Relaxed structures from a DFT study of Cu on Al's site at the top of the slip by 1/6[11-2] on (111) in Al (Fm-3m)

They can include metastable forms and reference structures, such as a clean host or a free molecule. Learned potentials proposed many of the starting structures, and made any amorphous part.

A guest at one site (Al119Cu), relaxed in r2SCAN with the slip held:
120
Lattice="8.4746 -4.8928 0 0 9.7857 0 -0.5367 1.3211 23.1766" pbc="T T T"
Al 5.65 -1.631 1.103
Al 1.413 0.816 1.103
Al 4.237 0.816 1.102
Al 7.062 0.815 1.104
Al -0.001 3.262 1.103
Al 2.825 3.262 1.103
Al 5.651 3.262 1.104
Al 1.412 5.709 1.103
Al 4.237 5.708 1.103
Al 7.062 5.708 1.103
Al 0 8.155 1.104
Al 2.824 8.154 1.103
Al 4.237 -0.816 3.413
Al 7.062 -0.816 3.412
Al 0 1.631 3.412
Al 2.826 1.631 3.416
Al 5.651 1.631 3.414
Al 1.412 4.077 3.413
Al 4.239 4.078 3.414
Al 7.062 4.077 3.414
Al -0.001 6.524 3.411
Al 2.824 6.524 3.412
Al 5.65 6.523 3.41
Al 1.412 8.97 3.412
Al 7.062 -2.451 5.723
Al 2.825 0.002 5.734
Al 5.65 0 5.726
Al 1.414 2.446 5.733
Al 4.238 2.447 5.735
Al 7.063 2.448 5.731
Al -0.003 4.895 5.725
Al 2.825 4.892 5.726
Al 5.651 4.893 5.731
Al 1.409 7.341 5.723
Al 4.238 7.336 5.725
Al 0.001 9.786 5.729
Al 5.646 -1.632 8.031
Al 4.224 0.825 8.046
Al 7.048 0.824 8.045
Al 2.826 3.245 8.046
Al -0.013 3.265 8.024
Al 5.659 3.267 8.041
Al 1.409 5.705 8.03
Al 4.237 5.691 8.045
Al 7.077 5.71 8.05
Al 2.821 8.143 8.024
Al 1.43 0.825 8.055
Al 0.009 8.167 8.05
Cu 2.851 1.646 10.206
Al 4.225 -0.811 10.308
Al 7.057 -0.82 10.343
Al 1.41 4.066 10.308
Al 2.818 6.521 10.343
Al 0.074 1.639 10.362
Al 5.582 1.625 10.359
Al 4.197 4.021 10.359
Al 7.06 4.076 10.366
Al -0.014 6.538 10.35
Al 5.656 6.504 10.351
Al 1.456 9.03 10.361
Al 3.673 0.539 12.61
Al 2.303 2.912 12.609
Al 5.108 -1.925 12.705
Al 7.94 -1.943 12.72
Al 6.525 0.512 12.717
Al 7.943 2.947 12.741
Al 5.135 2.964 12.746
Al 0.887 5.386 12.704
Al 3.707 5.395 12.716
Al 6.524 5.406 12.74
Al 2.287 7.849 12.72
Al 0.849 0.49 12.754
Al 7.935 -3.568 15.049
Al 3.701 -1.113 15.014
Al 6.524 -1.122 15.032
Al 2.294 1.324 15.003
Al 5.104 1.316 15.026
Al 7.94 1.316 15.038
Al 0.886 3.761 15.015
Al 3.693 3.762 15.026
Al 2.29 6.211 15.032
Al 5.11 6.218 15.038
Al 0.878 8.656 15.049
Al 6.527 3.768 15.052
Al 6.523 -2.754 17.348
Al 2.291 -0.306 17.341
Al 5.113 -0.31 17.343
Al 7.941 -0.314 17.34
Al 0.88 2.137 17.341
Al 3.699 2.135 17.343
Al 6.524 2.132 17.344
Al 2.288 4.583 17.343
Al 5.109 4.584 17.344
Al 0.876 7.026 17.348
Al 3.699 7.034 17.34
Al 7.938 4.583 17.353
Al 5.112 -1.941 19.657
Al 7.939 -1.941 19.656
Al 0.877 0.507 19.657
Al 3.701 0.506 19.658
Al 6.526 0.504 19.656
Al 2.289 2.952 19.658
Al 5.113 2.952 19.655
Al 7.937 2.951 19.659
Al 0.875 5.398 19.657
Al 3.7 5.4 19.656
Al 6.524 5.399 19.659
Al 2.288 7.846 19.655
Al 7.938 -3.572 21.967
Al 3.7 -1.125 21.967
Al 6.525 -1.126 21.967
Al 2.288 1.322 21.967
Al 5.114 1.321 21.966
Al 7.938 1.321 21.968
Al 0.876 3.767 21.967
Al 3.701 3.767 21.966
Al 6.526 3.767 21.968
Al 2.288 6.214 21.967
Al 5.112 6.214 21.968
Al 0.875 8.661 21.967

A guest at one site (Al119Cu), relaxed in r2SCAN with the slip held:
120
Lattice="8.4746 -4.8928 0 0 9.7857 0 -0.5367 1.3211 23.1766" pbc="T T T"
Al 5.649 -1.631 1.104
Al 1.413 0.815 1.107
Al 4.237 0.816 1.106
Al 7.062 0.815 1.101
Al 0 3.262 1.105
Al 2.825 3.262 1.105
Al 5.65 3.262 1.104
Al 1.412 5.708 1.104
Al 4.237 5.708 1.101
Al 7.062 5.709 1.105
Al 0 8.155 1.105
Al 2.824 8.155 1.105
Al 4.235 -0.814 3.417
Al 7.062 -0.815 3.412
Al 0.002 1.63 3.423
Al 2.823 1.63 3.423
Al 5.651 1.631 3.412
Al 1.412 4.074 3.417
Al 4.237 4.078 3.413
Al 7.065 4.079 3.418
Al -0.001 6.523 3.412
Al 2.825 6.523 3.412
Al 5.649 6.523 3.413
Al 1.412 8.973 3.424
Al 7.055 -2.443 5.719
Al 2.806 0.011 5.748
Al 5.64 0.004 5.727
Al 1.413 2.425 5.748
Al 4.245 2.451 5.719
Al 7.07 2.453 5.728
Al 0 4.883 5.726
Al 2.823 4.882 5.727
Al 5.659 4.897 5.728
Al 1.412 7.331 5.719
Al 4.229 7.344 5.726
Al 0.02 9.798 5.753
Al 5.647 -1.632 8.025
Cu 1.419 0.819 7.981
Al 4.196 0.817 8.022
Al 7.061 0.817 8.026
Al 0.02 3.225 8.021
Al 2.805 3.225 8.022
Al 5.651 3.263 8.027
Al 1.41 5.707 8.025
Al 4.238 5.706 8.026
Al 7.104 5.707 8.027
Al 0.019 8.192 8.027
Al 2.803 8.191 8.021
Al 4.241 -0.821 10.338
Al 7.069 -0.818 10.326
Al 0.024 1.62 10.293
Al 2.801 1.617 10.302
Al 5.638 1.627 10.332
Al 1.409 4.083 10.338
Al 4.228 4.069 10.332
Al 7.06 4.076 10.347
Al 0.001 6.538 10.335
Al 2.827 6.531 10.327
Al 5.662 6.518 10.335
Al 1.415 8.996 10.293
Al 5.114 -1.94 12.72
Al 7.942 -1.948 12.705
Al 0.872 0.503 12.697
Al 3.699 0.512 12.713
Al 6.525 0.505 12.717
Al 2.293 2.948 12.713
Al 7.936 2.949 12.727
Al 5.116 2.954 12.722
Al 0.877 5.399 12.72
Al 3.7 5.399 12.717
Al 6.522 5.398 12.727
Al 2.285 7.852 12.705
Al 7.939 -3.572 15.035
Al 3.7 -1.125 15.035
Al 6.528 -1.126 15.034
Al 2.286 1.32 15.036
Al 5.113 1.32 15.038
Al 7.938 1.319 15.04
Al 0.876 3.767 15.035
Al 3.699 3.768 15.038
Al 6.525 3.767 15.043
Al 2.288 6.216 15.034
Al 5.111 6.215 15.04
Al 0.877 8.662 15.035
Al 6.526 -2.756 17.346
Al 2.288 -0.309 17.347
Al 5.113 -0.31 17.345
Al 7.938 -0.311 17.347
Al 0.876 2.136 17.348
Al 3.7 2.137 17.345
Al 6.525 2.136 17.349
Al 2.288 4.583 17.345
Al 5.112 4.583 17.349
Al 7.939 4.584 17.348
Al 0.876 7.03 17.345
Al 3.7 7.029 17.347
Al 5.113 -1.941 19.66
Al 7.938 -1.941 19.659
Al 0.876 0.506 19.659
Al 3.701 0.506 19.659
Al 6.525 0.505 19.66
Al 2.289 2.952 19.658
Al 5.113 2.952 19.66
Al 7.938 2.952 19.66
Al 0.876 5.399 19.66
Al 3.7 5.398 19.66
Al 6.525 5.399 19.66
Al 2.288 7.845 19.66
Al 7.938 -3.572 21.969
Al 3.701 -1.125 21.969
Al 6.525 -1.125 21.97
Al 2.288 1.321 21.969
Al 5.113 1.321 21.97
Al 7.938 1.322 21.97
Al 0.876 3.767 21.969
Al 3.701 3.768 21.97
Al 6.526 3.768 21.97
Al 2.288 6.214 21.97
Al 5.113 6.214 21.969
Al 0.875 8.66 21.969

A guest at one site (Al119Cu), relaxed in r2SCAN with the slip held:
120
Lattice="8.4746 -4.8928 0 0 9.7857 0 -0.5367 1.3211 23.1766" pbc="T T T"
Al 5.649 -1.631 1.105
Al 1.412 0.818 1.117
Al 4.234 0.818 1.11
Al 7.062 0.816 1.105
Al 0.002 3.261 1.117
Al 2.822 3.261 1.118
Al 5.65 3.262 1.105
Al 1.412 5.704 1.11
Al 4.238 5.709 1.105
Al 7.066 5.711 1.11
Al 0 8.154 1.105
Al 2.825 8.154 1.104
Al 4.229 -0.809 3.415
Al 7.055 -0.811 3.408
Al 0.021 1.643 3.444
Al 2.804 1.643 3.444
Al 5.64 1.636 3.415
Al 1.413 4.053 3.444
Al 4.245 4.082 3.408
Al 7.071 4.084 3.416
Al 0.001 6.513 3.415
Al 2.824 6.512 3.415
Al 5.659 6.529 3.416
Al 1.413 8.962 3.408
Al 7.103 -2.447 5.716
Al 2.804 0.036 5.715
Al 5.65 0 5.716
Cu 1.411 2.445 5.712
Al 4.196 2.447 5.715
Al 7.062 2.447 5.715
Al 0.021 4.857 5.715
Al 2.804 4.857 5.715
Al 5.65 4.893 5.716
Al 1.412 7.339 5.716
Al 4.237 7.339 5.715
Al 0.021 9.822 5.716
Al 5.66 -1.636 8.014
Al 1.412 0.84 7.983
Al 4.244 0.812 8.021
Al 7.071 0.809 8.013
Al 0.021 3.249 7.982
Al 2.804 3.249 7.981
Al 5.64 3.257 8.013
Al 1.412 5.716 8.02
Al 4.229 5.702 8.013
Al 7.056 5.704 8.021
Al 0.001 8.167 8.014
Al 2.824 8.166 8.014
Al 4.237 -0.817 10.334
Al 7.066 -0.817 10.327
Al 0.003 1.633 10.321
Al 2.823 1.632 10.321
Al 5.649 1.632 10.333
Al 1.412 4.075 10.321
Al 4.233 4.074 10.329
Al 7.063 4.077 10.334
Al -0.002 6.524 10.334
Al 2.826 6.523 10.334
Al 5.65 6.524 10.334
Al 1.413 8.975 10.327
Al 5.113 -1.94 12.722
Al 7.937 -1.942 12.719
Al 0.875 0.506 12.719
Al 3.701 0.507 12.72
Al 6.526 0.505 12.719
Al 2.288 2.952 12.719
Al 5.114 2.952 12.722
Al 7.938 2.952 12.722
Al 0.877 5.397 12.72
Al 3.701 5.399 12.722
Al 6.525 5.398 12.722
Al 2.288 7.846 12.719
Al 7.938 -3.572 15.04
Al 3.7 -1.125 15.039
Al 6.526 -1.125 15.039
Al 2.288 1.322 15.04
Al 5.113 1.321 15.039
Al 7.938 1.321 15.039
Al 0.876 3.767 15.04
Al 3.7 3.768 15.039
Al 6.525 3.767 15.041
Al 2.289 6.214 15.039
Al 5.113 6.214 15.041
Al 0.876 8.66 15.038
Al 6.525 -2.756 17.35
Al 2.288 -0.31 17.349
Al 5.113 -0.31 17.35
Al 7.938 -0.31 17.349
Al 0.876 2.137 17.349
Al 3.701 2.137 17.349
Al 2.288 4.583 17.349
Al 7.938 4.583 17.35
Al 0.876 7.029 17.35
Al 6.525 2.136 17.35
Al 5.113 4.583 17.351
Al 3.7 7.029 17.35
Al 5.113 -1.941 19.662
Al 7.938 -1.941 19.663
Al 0.875 0.505 19.662
Al 3.7 0.506 19.662
Al 6.525 0.506 19.663
Al 2.288 2.952 19.662
Al 5.113 2.952 19.663
Al 7.938 2.952 19.663
Al 0.876 5.398 19.663
Al 3.702 5.399 19.663
Al 6.526 5.399 19.663
Al 2.288 7.845 19.663
Al 7.938 -3.572 21.972
Al 3.701 -1.125 21.968
Al 6.526 -1.125 21.972
Al 2.287 1.321 21.973
Al 5.113 1.321 21.971
Al 7.938 1.321 21.973
Al 0.876 3.767 21.975
Al 3.7 3.768 21.973
Al 6.526 3.768 21.968
Al 2.288 6.213 21.972
Al 5.113 6.214 21.971
Al 0.876 8.66 21.971

A guest at one site (Al119Cu), relaxed in r2SCAN with the slip held:
120
Lattice="8.4746 -4.8928 0 0 9.7857 0 -0.5367 1.3211 23.1766" pbc="T T T"
Al 5.642 -1.625 1.108
Al 1.434 0.828 1.138
Al 4.216 0.827 1.137
Al 7.053 0.82 1.108
Al 2.825 3.238 1.137
Al -0.007 3.266 1.101
Al 5.657 3.266 1.101
Al 1.413 5.698 1.108
Al 4.236 5.698 1.108
Al 7.071 5.713 1.109
Al 2.825 8.147 1.102
Al 0.008 8.161 1.109
Al 4.217 -0.78 3.405
Al 7.062 -0.815 3.405
Al 0.041 1.631 3.406
Cu 2.825 1.631 3.408
Al 5.608 1.631 3.405
Al 1.433 4.042 3.405
Al 4.217 4.041 3.405
Al 7.062 4.077 3.406
Al 0 6.524 3.405
Al 2.825 6.524 3.405
Al 5.65 6.523 3.405
Al 1.434 9.006 3.406
Al 7.072 -2.451 5.705
Al 2.825 0.024 5.677
Al 5.657 -0.004 5.712
Al 1.433 2.434 5.676
Al 4.217 2.434 5.677
Al 7.053 2.442 5.705
Al 0.008 4.887 5.705
Al 2.824 4.901 5.712
Al 5.641 4.887 5.704
Al 1.414 7.35 5.705
Al 4.236 7.35 5.705
Al -0.007 9.781 5.712
Al 5.65 -1.632 8.017
Al 1.415 0.817 8.004
Al 4.235 0.816 8.004
Al 7.062 0.815 8.016
Al 0.004 3.26 8.011
Al 2.825 3.259 8.004
Al 5.646 3.259 8.011
Al 1.412 5.709 8.017
Al 4.237 5.709 8.017
Al 7.062 5.708 8.017
Al 0 8.154 8.016
Al 2.825 8.159 8.011
Al 4.237 -0.816 10.334
Al 7.062 -0.816 10.334
Al 0.001 1.632 10.333
Al 2.825 1.631 10.332
Al 5.649 1.631 10.334
Al 1.412 4.078 10.334
Al 4.237 4.078 10.333
Al 7.063 4.078 10.335
Al -0.001 6.524 10.338
Al 2.825 6.523 10.334
Al 5.65 6.523 10.338
Al 1.413 8.97 10.333
Al 5.113 -1.941 12.723
Al 7.938 -1.941 12.722
Al 0.875 0.506 12.722
Al 3.7 0.506 12.723
Al 6.526 0.506 12.722
Al 2.288 2.951 12.723
Al 5.113 2.952 12.722
Al 7.938 2.952 12.724
Al 0.876 5.398 12.722
Al 3.701 5.398 12.721
Al 6.525 5.398 12.723
Al 2.288 7.845 12.722
Al 7.938 -3.572 15.042
Al 3.701 -1.125 15.042
Al 6.526 -1.125 15.042
Al 2.288 1.321 15.042
Al 5.113 1.321 15.042
Al 7.938 1.321 15.043
Al 0.876 3.767 15.042
Al 3.701 3.767 15.041
Al 6.525 3.767 15.043
Al 2.288 6.214 15.042
Al 5.113 6.214 15.043
Al 0.876 8.661 15.042
Al 6.526 -2.756 17.353
Al 2.288 -0.31 17.353
Al 5.113 -0.31 17.353
Al 7.937 -0.31 17.354
Al 0.876 2.136 17.353
Al 3.7 2.136 17.353
Al 6.526 2.136 17.354
Al 2.288 4.582 17.353
Al 5.114 4.583 17.354
Al 7.938 4.584 17.353
Al 0.876 7.03 17.353
Al 3.7 7.029 17.353
Al 5.113 -1.941 19.662
Al 7.938 -1.94 19.666
Al 0.876 0.506 19.666
Al 3.7 0.506 19.666
Al 6.525 0.506 19.665
Al 2.288 2.952 19.668
Al 5.112 2.952 19.667
Al 7.938 2.952 19.662
Al 0.875 5.398 19.666
Al 3.701 5.398 19.666
Al 6.526 5.399 19.664
Al 2.288 7.844 19.665
Al 7.941 -3.57 21.978
Al 3.701 -1.126 21.972
Al 6.525 -1.125 21.973
Al 2.288 1.324 21.985
Al 5.11 1.323 21.978
Al 7.938 1.322 21.972
Al 0.878 3.766 21.985
Al 3.698 3.766 21.985
Al 6.526 3.767 21.972
Al 2.288 6.21 21.978
Al 5.113 6.214 21.973
Al 0.875 8.659 21.973

A guest at one site (Al119Cu), relaxed in r2SCAN with the slip held:
120
Lattice="8.4746 -4.8928 0 0 9.7857 0 -0.5367 1.3211 23.1766" pbc="T T T"
Al 5.65 -1.631 1.099
Cu 1.413 0.816 1.101
Al 4.196 0.816 1.099
Al 7.062 0.816 1.099
Al 0.02 3.227 1.099
Al 2.804 3.226 1.099
Al 5.65 3.262 1.099
Al 1.412 5.708 1.099
Al 4.237 5.708 1.099
Al 7.103 5.708 1.099
Al 0.021 8.19 1.099
Al 2.805 8.19 1.099
Al 4.244 -0.819 3.403
Al 7.07 -0.822 3.395
Al 0.021 1.619 3.367
Al 2.804 1.619 3.367
Al 5.641 1.627 3.395
Al 1.412 4.085 3.402
Al 4.229 4.071 3.395
Al 7.055 4.073 3.403
Al 0.001 6.535 3.396
Al 2.824 6.534 3.396
Al 5.659 6.519 3.396
Al 1.413 8.995 3.368
Al 7.065 -2.448 5.703
Al 2.822 0.001 5.697
Al 5.65 0 5.708
Al 1.412 2.444 5.697
Al 4.234 2.444 5.703
Al 7.062 2.446 5.708
Al -0.001 4.894 5.709
Al 2.825 4.894 5.709
Al 5.65 4.893 5.709
Al 1.412 7.343 5.703
Al 4.238 7.338 5.709
Al 0.002 9.787 5.697
Al 5.65 -1.632 8.017
Al 1.412 0.815 8.014
Al 4.237 0.815 8.016
Al 7.062 0.816 8.02
Al 0 3.262 8.016
Al 2.825 3.262 8.016
Al 5.649 3.262 8.017
Al 1.412 5.709 8.017
Al 4.237 5.708 8.02
Al 7.063 5.708 8.016
Al 0 8.155 8.016
Al 2.825 8.155 8.016
Al 4.238 -0.816 10.335
Al 7.062 -0.816 10.337
Al 0.001 1.631 10.336
Al 2.825 1.631 10.335
Al 5.65 1.631 10.337
Al 1.413 4.078 10.335
Al 4.237 4.077 10.337
Al 7.062 4.077 10.335
Al 0 6.524 10.336
Al 2.824 6.523 10.337
Al 5.649 6.524 10.336
Al 1.412 8.971 10.336
Al 5.113 -1.941 12.726
Al 7.938 -1.941 12.725
Al 0.876 0.506 12.725
Al 3.701 0.506 12.724
Al 6.526 0.505 12.726
Al 2.288 2.952 12.724
Al 5.113 2.952 12.726
Al 7.937 2.952 12.725
Al 0.876 5.398 12.725
Al 3.701 5.398 12.726
Al 6.525 5.398 12.725
Al 2.288 7.845 12.725
Al 7.938 -3.572 15.046
Al 3.701 -1.125 15.045
Al 6.525 -1.125 15.046
Al 2.287 1.321 15.045
Al 5.113 1.321 15.046
Al 7.938 1.321 15.046
Al 0.876 3.767 15.046
Al 3.702 3.768 15.046
Al 6.526 3.768 15.046
Al 2.288 6.214 15.046
Al 5.113 6.214 15.045
Al 0.875 8.66 15.046
Al 6.526 -2.756 17.356
Al 2.288 -0.31 17.357
Al 5.113 -0.309 17.356
Al 7.938 -0.31 17.357
Al 0.876 2.137 17.359
Al 3.7 2.137 17.357
Al 6.525 2.137 17.352
Al 2.289 4.582 17.356
Al 5.113 4.583 17.355
Al 7.938 4.583 17.357
Al 0.876 7.029 17.355
Al 3.701 7.029 17.352
Al 5.113 -1.941 19.666
Al 7.941 -1.942 19.678
Al 0.876 0.509 19.679
Al 3.697 0.508 19.672
Al 6.525 0.506 19.666
Al 2.285 2.951 19.678
Al 5.113 2.952 19.666
Al 7.938 2.951 19.666
Al 0.876 5.394 19.671
Al 3.701 5.399 19.666
Al 6.529 5.401 19.671
Al 2.289 7.844 19.666
Al 7.959 -3.559 22.006
Al 3.693 -1.119 21.976
Al 6.519 -1.121 21.969
Al 2.267 1.333 22.005
Al 5.104 1.326 21.976
Al 7.939 1.311 21.976
Al 0.876 3.743 22.005
Al 3.707 3.772 21.969
Al 6.534 3.774 21.977
Al 2.287 6.203 21.976
Al 5.122 6.218 21.977
Al 0.876 8.652 21.97
